Relaxed structures: TiSi on Si(001), with segregated Ge

The contact is strained to fit the semiconductor's face, in one or more orientations, and the learned potential PET-MAD chose the terminations. DFT then relaxed each cell, with the semiconductor's middle held.

A periodic cell with two interfaces (Ge2Si94Ti28), relaxed in r2SCAN:
124
Lattice="7.6929 0 0 0 7.6929 0 -1.9256 -0.0777 36.4041" pbc="T T T"
Si 0 1.923 0.68
Si 3.846 1.923 0.68
Si 0 5.77 0.68
Si 3.846 5.77 0.68
Si 1.923 1.923 2.04
Si 5.77 1.923 2.04
Si 1.923 5.77 2.04
Si 5.77 5.77 2.04
Si 1.923 0 3.4
Si 5.77 0 3.4
Si 1.923 3.846 3.4
Si 5.77 3.846 3.4
Si 0 0 4.76
Si 3.846 0 4.76
Si 0 3.846 4.76
Si 3.846 3.846 4.76
Si -0.004 1.919 6.103
Si 3.851 1.919 6.103
Si -0.005 5.764 6.142
Si 3.852 5.764 6.142
Si 1.923 1.882 7.441
Si 5.77 1.869 7.461
Si 1.924 5.729 7.508
Si 5.77 5.767 7.535
Si 1.923 3.779 8.825
Si 5.769 3.789 8.825
Si 5.77 -0.001 8.9
Ge 1.924 7.669 8.893
Si -0.002 2.944 10.053
Si 3.847 2.944 10.053
Si -0.024 0.513 10.252
Si 3.871 0.512 10.252
Si -0.002 5.942 11.436
Si 3.847 5.942 11.436
Ti 1.923 4.113 11.531
Ti 5.769 4.114 11.531
Si 1.922 1.575 11.869
Si 5.769 1.577 11.865
Si 0.001 2.853 12.736
Si 3.844 2.853 12.736
Si 1.922 6.271 12.947
Ti -0.004 0.308 13.045
Ti 3.848 0.308 13.045
Si 5.769 6.267 12.954
Ti 0.001 4.95 14.104
Ti 3.844 4.95 14.104
Ti 1.922 2.479 14.397
Ti 5.768 2.478 14.393
Ti 1.922 7.124 15.393
Ti 5.768 7.125 15.396
Si -0.001 1.138 15.491
Si 3.845 1.138 15.491
Si 1.922 4.543 15.83
Si 5.768 4.542 15.828
Si -0.001 5.834 16.608
Si 3.845 5.834 16.608
Si 1.922 1.548 16.931
Si 5.768 1.549 16.931
Ti -0.001 3.248 17.023
Ti 3.845 3.248 17.023
Ti -0.002 0.204 18.056
Ti 3.846 0.203 18.056
Ti 1.921 5.423 18.334
Ti 5.768 5.422 18.334
Ti 1.922 2.379 19.366
Ti 5.768 2.379 19.366
Si -0.002 4.078 19.459
Si 3.845 4.079 19.458
Si 1.922 7.487 19.783
Si 5.768 7.486 19.783
Si -0.002 1.088 20.562
Si 3.845 1.087 20.561
Si 1.922 4.492 20.899
Si 5.768 4.492 20.898
Ti -0.001 6.199 20.995
Ti 3.845 6.199 20.998
Ti -0.002 3.158 21.998
Ti 3.845 3.157 21.995
Ti 1.923 0.697 22.288
Ti 5.766 0.697 22.288
Ti 1.919 5.341 23.345
Ti 5.771 5.341 23.344
Si -0.002 7.076 23.438
Si 3.845 7.072 23.444
Si 1.923 2.797 23.659
Si 5.767 2.797 23.659
Si -0.001 4.076 24.527
Si 3.845 4.078 24.522
Ti -0.001 1.539 24.869
Ti 3.845 1.541 24.869
Si 1.921 7.405 24.955
Si 5.77 7.405 24.955
Si 1.897 5.155 26.144
Si 5.792 5.155 26.145
Si 1.921 2.723 26.344
Si 5.771 2.723 26.344
Si -0.001 5.677 27.497
Ge 3.845 5.701 27.503
Si 0 1.888 27.578
Si 3.846 1.899 27.578
Si 3.845 -0.051 28.894
Si -0.002 3.811 28.941
Si -0.002 7.604 28.866
Si 3.845 3.799 28.96
Si 1.918 3.772 30.3
Si 5.772 3.772 30.3
Si 1.916 7.617 30.261
Si 5.774 7.617 30.261
Si 1.921 1.846 31.644
Si 5.767 1.846 31.644
Si 1.921 5.692 31.644
Si 5.767 5.692 31.644
Si -0.002 1.846 33.004
Si 3.844 1.846 33.004
Si -0.002 5.692 33.004
Si 3.844 5.692 33.004
Si -0.002 3.769 34.364
Si 3.844 3.769 34.364
Si -0.002 7.615 34.364
Si 3.844 7.615 34.364
Si 1.921 3.769 35.724
Si 5.767 3.769 35.724
Si 1.921 7.615 35.724
Si 5.767 7.615 35.724

A periodic cell with two interfaces (Ge2Si138Ti42), relaxed in r2SCAN:
182
Lattice="3.8464 7.6929 0 -7.6929 7.6929 0 1.8741 -1.4443 36.3979" pbc="T T T"
Si 0 1.923 0.68
Si -3.846 5.77 0.68
Si 0 5.77 0.68
Si -3.846 9.616 0.68
Si 0 9.616 0.68
Si -3.846 13.463 0.68
Si -1.923 5.77 2.04
Si 1.923 5.77 2.04
Si -5.77 9.616 2.04
Si -1.923 9.616 2.04
Si 1.923 9.616 2.04
Si -1.923 13.463 2.04
Si -1.923 3.846 3.4
Si 1.923 3.846 3.4
Si -5.77 7.693 3.4
Si -1.923 7.693 3.4
Si 1.923 7.693 3.4
Si -1.923 11.539 3.4
Si 0 3.846 4.76
Si -3.846 7.693 4.76
Si 0 7.693 4.76
Si 3.846 7.693 4.76
Si -3.846 11.539 4.76
Si 0 11.539 4.76
Si 0.03 1.958 6.084
Si -3.906 5.744 6.122
Si 0.001 5.787 6.133
Si -3.793 9.601 6.144
Si -3.872 13.443 6.059
Si 0.035 9.607 6.194
Si -1.964 5.708 7.422
Si -5.757 9.6 7.436
Si -1.821 1.96 7.534
Si 1.967 5.834 7.457
Si -1.888 9.597 7.615
Ge -2.032 13.426 7.554
Si 2.108 3.872 8.699
Si -2.323 7.56 8.771
Si 2.595 7.706 8.763
Si -6.429 7.786 8.82
Si -1.806 3.924 8.941
Si -1.964 11.487 9.13
Si -4.369 7.486 10.014
Si 0.267 4.027 10.077
Ti 0.218 10.481 10.352
Si -4.007 11.569 10.499
Si 1.48 8.165 10.844
Si -1.687 6.906 10.929
Si 0.805 1.878 10.972
Si -4.76 5.137 10.981
Si -2.481 4.702 11.516
Si 0.494 6.072 11.464
Si -4.595 9.366 11.502
Si 3.678 7.563 11.588
Si -1.929 10.597 11.609
Ti -1.423 2.435 12.41
Ti 1.65 3.96 12.477
Ti -3.725 7.043 12.545
Ti -0.617 8.57 12.519
Ti -2.992 13.072 12.478
Ti 1.97 7.052 13.429
Ti -0.298 11.673 13.396
Ti 1.302 0.951 13.471
Ti -1.081 5.536 13.513
Ti -3.366 10.129 13.604
Si 0.139 3.104 14.308
Si 3.213 4.634 14.327
Si -5.252 6.167 14.313
Si 0.962 9.241 14.319
Si -2.144 7.731 14.372
Si -2.068 3.668 14.912
Si 1.016 5.197 14.935
Si 4.082 6.748 14.894
Si -1.242 9.828 14.943
Si -4.364 8.251 14.973
Ti -0.833 1.249 15.774
Ti 2.22 2.778 15.777
Ti -3.158 5.856 15.768
Ti -0.055 7.399 15.774
Ti -2.39 12.015 15.772
Ti -0.466 4.322 16.804
Ti 2.624 5.86 16.803
Ti -5.874 7.389 16.807
Ti -2.76 8.943 16.811
Ti 0.33 10.474 16.819
Si -4.748 5.197 17.634
Si -1.659 6.742 17.643
Si 1.424 8.274 17.642
Si -3.982 11.349 17.639
Si 0.636 2.125 17.656
Si -1.765 10.791 18.242
Si -2.535 4.642 18.257
Si 0.549 6.169 18.259
Si 3.609 7.707 18.271
Si -4.85 9.239 18.251
Ti -1.446 2.441 19.098
Ti 1.643 3.975 19.102
Ti -3.753 7.037 19.072
Ti -0.635 8.6 19.082
Ti -2.991 13.199 19.072
Ti 1.242 0.895 20.126
Ti -1.034 5.502 20.127
Ti -3.353 10.138 20.101
Ti -0.278 11.655 20.108
Ti 2.018 7.036 20.155
Si -5.277 6.173 20.938
Si -2.136 7.72 20.895
Si 0.14 3.1 20.977
Si 3.248 4.642 20.977
Si 0.957 9.227 21.014
Si -4.334 8.252 21.524
Si -2.052 3.677 21.6
Si -1.272 9.798 21.551
Si 1.051 5.174 21.661
Si 4.076 6.753 21.653
Ti 2.245 2.708 22.281
Ti -3.153 5.886 22.262
Ti -0.152 7.342 22.428
Ti -2.372 12.01 22.426
Ti -0.782 1.265 22.493
Ti -5.816 7.482 23.383
Ti -2.728 8.874 23.386
Ti 0.28 10.491 23.387
Ti -0.491 4.335 23.506
Ti 2.691 5.709 23.589
Si -4.445 5.131 24.201
Si 1.449 7.956 24.208
Si -4.056 11.035 24.248
Si -1.854 6.499 24.328
Si 1.063 2.186 24.535
Si -1.413 2.335 24.95
Si -1.736 10.545 24.947
Si -2.782 13.458 24.971
Ti 0.213 6.242 25.748
Si 1.972 4.259 25.833
Si 1.739 0.358 25.977
Si -1.868 4.465 26
Si -2.014 8.217 25.959
Si 1.896 8.299 26.482
Si -2.062 12.033 26.654
Ge -3.951 8.157 27.406
Si 0.021 4.315 27.474
Si -3.758 4.399 27.538
Si -0.17 8.268 27.541
Si 0.043 0.384 27.605
Si 3.561 4.268 27.683
Si 0.003 2.385 28.875
Si -3.869 6.274 28.916
Si -0.039 6.259 28.859
Si -3.942 10.037 28.941
Si -0.049 10.172 28.919
Si 3.782 6.195 28.991
Si -1.945 2.397 30.248
Si 1.868 2.387 30.303
Si -5.797 6.234 30.282
Si -1.957 6.261 30.261
Si 1.852 6.27 30.285
Si -1.992 10.104 30.267
Si 1.874 0.479 31.638
Si -1.972 4.325 31.638
Si 1.874 4.325 31.638
Si -1.972 8.172 31.638
Si 1.874 8.172 31.638
Si -1.972 12.018 31.638
Si -0.049 0.479 32.998
Si -3.896 4.325 32.998
Si -0.049 4.325 32.998
Si 3.797 4.325 32.998
Si -3.896 8.172 32.998
Si -0.049 8.172 32.998
Si -0.049 2.402 34.358
Si -3.896 6.249 34.358
Si -0.049 6.249 34.358
Si 3.797 6.249 34.358
Si -3.896 10.095 34.358
Si -0.049 10.095 34.358
Si -1.972 2.402 35.718
Si 1.874 2.402 35.718
Si -5.819 6.249 35.718
Si -1.972 6.249 35.718
Si 1.874 6.249 35.718
Si -1.972 10.095 35.718

A periodic cell with two interfaces (Ge2Si123Ti32), relaxed in r2SCAN:
157
Lattice="3.8464 7.6929 0 -7.6929 3.8464 0 -5.0009 -1.4227 37.7777" pbc="T T T"
Si -3.846 1.923 0.68
Si 0 1.923 0.68
Si -3.846 5.77 0.68
Si 0 5.77 0.68
Si -3.846 9.616 0.68
Si -1.923 1.923 2.04
Si -5.77 5.77 2.04
Si -1.923 5.77 2.04
Si 1.923 5.77 2.04
Si -1.923 9.616 2.04
Si -5.77 3.846 3.4
Si -1.923 3.846 3.4
Si -5.77 7.693 3.4
Si -1.923 7.693 3.4
Si 1.923 7.693 3.4
Si -7.693 3.846 4.76
Si -3.846 3.846 4.76
Si 0 3.846 4.76
Si -3.846 7.693 4.76
Si 0 7.693 4.76
Si -3.862 1.926 6.131
Si -0.014 1.92 6.123
Si -3.872 5.785 6.128
Si -0.001 5.769 6.09
Si -3.834 9.606 6.139
Si -1.916 5.845 7.435
Si -1.94 1.936 7.482
Si 1.904 5.7 7.453
Si -5.803 5.768 7.509
Si -1.915 9.614 7.541
Si -1.924 3.946 8.757
Si 1.878 7.628 8.752
Si -5.763 3.865 8.9
Si -5.828 7.667 8.905
Si -1.901 7.687 8.921
Si -7.78 3.826 10.127
Si -3.77 3.941 10.187
Si -3.878 7.657 10.233
Si -0.11 3.931 10.252
Si 0.066 7.631 10.28
Si -0.747 1.918 11.271
Si -3.151 1.967 11.314
Si -4.014 9.6 11.48
Ge -3.706 5.819 11.819
Si -0.026 5.776 11.783
Si -1.733 6.921 13.045
Si -5.648 9.122 13.089
Si -3.733 2.898 13.389
Si -7.648 5.215 13.363
Si -3.177 9.411 13.645
Si -5.514 6.179 13.719
Si -3.371 0.462 13.916
Si -1.401 3.506 13.922
Ti -3.225 5.345 14.533
Ti -0.036 5.582 14.528
Ti -5.795 3.661 14.744
Ti -8.858 3.479 14.802
Ti -4.964 8.085 15.337
Ti -1.766 8.128 15.342
Ti -7.581 6.252 15.628
Ti -3.001 2.264 15.666
Si -7.348 2.2 16.242
Si -1.629 4.25 16.215
Si -5.271 5.601 16.184
Si 0.494 7.441 16.232
Si -3.347 6.769 16.807
Si -7.043 8.31 16.847
Si -5.138 2.417 16.911
Si -9.115 4.789 16.97
Ti -6.827 4.235 17.743
Ti -3.69 4.307 17.736
Ti -1.096 6.186 17.768
Ti -5.554 10.052 17.778
Ti -3.612 1.082 18.428
Ti -1.031 2.997 18.391
Ti -5.536 6.901 18.37
Ti -2.948 8.73 18.433
Si -5.343 2.892 19.283
Si -9.022 4.343 19.309
Si -3.257 6.284 19.251
Si -7.254 8.686 19.271
Si -3.087 3.087 19.919
Si -7.118 5.58 19.911
Si -1.335 7.476 19.964
Si -4.996 8.838 19.963
Ti -4.841 4.933 20.678
Ti -1.647 4.98 20.702
Ti -7.407 3.043 20.765
Ti 0.95 6.815 20.775
Ti -4.74 1.738 21.511
Ti -1.573 1.823 21.509
Ti -6.666 7.5 21.511
Ti -3.454 7.549 21.501
Si -6.944 5.011 22.243
Si -3.329 3.716 22.255
Si -1.198 6.852 22.354
Si -5.237 9.347 22.358
Si -3.157 0.391 22.941
Si -4.984 6.17 22.948
Si -6.831 1.859 22.965
Si -1.079 3.866 22.96
Ti -8.544 3.717 23.739
Ti -5.382 3.752 23.753
Ti -2.734 5.588 23.987
Ti -7.252 9.477 23.992
Ti -2.852 2.442 24.317
Ti -7.128 6.366 24.312
Ti -5.329 0.571 24.519
Ti -4.592 8.086 24.588
Si -3.003 0.125 25.307
Si -6.97 2.437 25.293
Si -1.191 3.965 25.501
Si -4.907 5.729 25.52
Si -8.769 5.371 25.867
Si -1.272 6.334 26.102
Si -9.192 2.358 26.152
Si -4.757 2.641 26.173
Ge -4.99 7.848 27.338
Si -5.029 0.64 27.459
Si -4.979 4.51 27.577
Si -1.154 4.608 27.72
Si -8.849 4.107 27.766
Si -6.94 0.506 28.854
Si -3.147 0.496 28.933
Si -6.867 8.165 28.884
Si -6.865 4.314 28.981
Si -3.101 4.401 28.981
Si -10.762 2.398 30.278
Si -6.905 2.384 30.3
Si -3.086 2.431 30.29
Si -6.939 6.269 30.293
Si -3.073 6.32 30.308
Si -8.841 2.432 31.65
Si -4.996 2.415 31.664
Si -8.857 6.27 31.656
Si -5.007 6.283 31.653
Si -1.144 6.262 31.655
Si -5.001 0.5 33.018
Si -8.847 4.347 33.018
Si -5.001 4.347 33.018
Si -8.847 8.193 33.018
Si -5.001 8.193 33.018
Si -6.924 0.5 34.378
Si -10.771 4.347 34.378
Si -6.924 4.347 34.378
Si -3.078 4.347 34.378
Si -6.924 8.193 34.378
Si -10.771 2.424 35.738
Si -6.924 2.424 35.738
Si -3.078 2.424 35.738
Si -6.924 6.27 35.738
Si -3.078 6.27 35.738
Si -8.847 2.424 37.098
Si -5.001 2.424 37.098
Si -8.847 6.27 37.098
Si -5.001 6.27 37.098
Si -1.154 6.27 37.098

A periodic cell with two interfaces (Ge2Si142Ti42), relaxed in r2SCAN:
186
Lattice="3.8464 7.6929 0 -7.6929 7.6929 0 1.7067 -1.3435 37.3426" pbc="T T T"
Si 0 1.923 0.68
Si -3.846 5.77 0.68
Si 0 5.77 0.68
Si -3.846 9.616 0.68
Si 0 9.616 0.68
Si -3.846 13.463 0.68
Si -1.923 5.77 2.04
Si 1.923 5.77 2.04
Si -5.77 9.616 2.04
Si -1.923 9.616 2.04
Si 1.923 9.616 2.04
Si -1.923 13.463 2.04
Si -1.923 3.846 3.4
Si 1.923 3.846 3.4
Si -5.77 7.693 3.4
Si -1.923 7.693 3.4
Si 1.923 7.693 3.4
Si -1.923 11.539 3.4
Si 0 3.846 4.76
Si -3.846 7.693 4.76
Si 0 7.693 4.76
Si 3.846 7.693 4.76
Si -3.846 11.539 4.76
Si 0 11.539 4.76
Si -0.011 1.924 6.078
Si -3.827 9.625 6.112
Si -0.041 9.601 6.088
Si -3.849 5.768 6.152
Si -0.023 5.777 6.151
Si -3.845 13.445 6.164
Si -5.782 9.61 7.411
Si 1.888 9.581 7.374
Si 1.893 5.781 7.522
Si -1.923 9.613 7.519
Si -1.909 13.412 7.549
Si -1.942 5.78 7.553
Si 1.845 3.82 8.826
Si -5.755 7.707 8.802
Si 1.931 7.741 8.829
Ge -2.014 3.762 8.858
Si -1.952 7.698 8.94
Si -1.855 11.482 8.963
Si -0.083 3.028 10.046
Si -3.909 11.047 10.009
Si 0.034 0.646 10.068
Si 0.025 8.394 10.089
Si -3.941 8.165 10.238
Si 0.007 10.865 10.434
Si 0.982 7.161 11.92
Ti -1.894 7.308 11.854
Ti 0.755 4.638 11.999
Si -3.853 5.553 11.995
Si -1.624 9.73 11.964
Si -4.006 12.354 11.964
Si -6.456 8.029 12.135
Si -1.31 2.92 12.185
Ti -4.315 9.738 12.159
Si -1.635 5.079 12.99
Si 0.952 2.441 13.11
Si -4.225 7.541 13.173
Ti 0.122 11.083 13.348
Si 2.536 6.058 13.407
Ti 2.633 8.51 13.53
Si -0.071 8.621 13.454
Si -2.576 11.185 13.493
Ti -2.434 13.639 13.561
Ti 2.68 3.766 14.49
Ti 0.088 6.329 14.471
Ti -2.474 8.87 14.537
Ti -0.685 3.469 14.848
Ti -3.226 5.998 14.856
Ti -5.839 8.576 14.91
Si -0.536 1.196 15.938
Si -3.094 3.747 15.888
Ti 3.164 6.437 15.879
Ti 0.579 8.996 15.894
Ti -1.965 11.569 15.911
Si -5.635 6.318 15.965
Si 1.034 4.727 16.252
Si -1.535 7.278 16.275
Si -4.1 9.854 16.279
Si 0.779 6.854 17.101
Si -1.789 9.415 17.115
Si -4.35 11.991 17.112
Si 1.071 0.136 17.433
Si -1.493 2.706 17.418
Si -4.031 5.256 17.422
Ti 1.216 2.581 17.486
Ti -1.334 5.138 17.49
Ti -3.902 7.704 17.49
Ti 2.519 8.14 18.487
Ti -0.028 10.69 18.483
Ti -2.594 13.253 18.488
Ti 1.687 5.255 18.875
Ti -0.859 7.806 18.872
Ti -3.439 10.385 18.87
Si 1.845 2.997 19.937
Ti -0.851 3.115 19.87
Si -0.693 5.547 19.941
Ti -3.401 5.673 19.873
Si -3.256 8.116 19.926
Ti -5.976 8.242 19.869
Si 3.449 6.53 20.244
Si -1.682 11.647 20.247
Si 0.882 9.092 20.259
Si -0.647 0.975 21.082
Si -3.216 3.527 21.106
Si -5.775 6.092 21.078
Si -1.645 7.058 21.42
Si -4.24 9.629 21.393
Ti -4.064 12.07 21.449
Si 0.913 4.508 21.47
Ti 1.085 6.95 21.465
Ti -1.501 9.51 21.48
Ti -4.028 7.372 22.445
Ti 1.05 2.259 22.498
Ti -1.488 4.787 22.507
Ti 4.152 7.085 22.818
Ti 1.593 9.626 22.886
Ti -0.999 12.188 22.865
Ti -0.951 7.447 23.824
Ti -3.576 10.009 23.791
Si 1.754 7.333 23.9
Si -0.851 9.897 23.948
Si -3.431 12.464 23.861
Ti 1.565 4.871 24.004
Si -3.112 5.822 24.246
Si -5.63 8.414 24.178
Si -0.523 3.185 24.366
Si -0.842 5.345 25.164
Ti -5.535 6.218 25.192
Si -3.396 7.927 25.216
Si 1.7 2.708 25.359
Ti -2.909 3.624 25.355
Si 3.313 6.227 25.388
Si 0.709 8.796 25.434
Si -2.002 11.294 25.389
Ti -0.264 0.955 25.495
Si 1.687 5.093 26.918
Si -5.897 7.808 27.104
Si -2.067 5.244 27.301
Si -2.178 7.625 27.277
Si 1.676 7.565 27.26
Si -2.086 12.606 27.339
Si -0.193 0.574 28.405
Si 3.554 4.479 28.386
Si -3.994 4.449 28.523
Ge -0.137 4.508 28.491
Si -0.23 8.221 28.519
Si -4.083 8.258 28.542
Si -0.202 2.49 29.793
Si 3.627 6.352 29.826
Si -4.081 10.244 29.797
Si -0.191 10.182 29.825
Si -4.054 6.356 29.933
Si -0.186 6.383 29.973
Si -2.12 2.495 31.194
Si 1.706 2.504 31.193
Si -6.008 6.34 31.231
Si -2.145 10.212 31.181
Si -2.132 6.349 31.266
Si 1.745 6.364 31.256
Si 1.707 0.58 32.583
Si -2.14 4.426 32.583
Si 1.707 4.426 32.583
Si -2.14 8.273 32.583
Si 1.707 8.273 32.583
Si -2.14 12.119 32.583
Si -0.217 0.58 33.943
Si -4.063 4.426 33.943
Si -0.216 4.426 33.943
Si 3.63 4.426 33.943
Si -4.063 8.273 33.943
Si -0.216 8.273 33.943
Si -0.216 2.503 35.303
Si -4.063 6.349 35.303
Si -0.216 6.349 35.303
Si 3.63 6.349 35.303
Si -4.063 10.196 35.303
Si -0.216 10.196 35.303
Si -2.14 2.503 36.663
Si 1.707 2.503 36.663
Si -5.986 6.349 36.663
Si -2.14 6.349 36.663
Si 1.707 6.349 36.663
Si -2.14 10.196 36.663
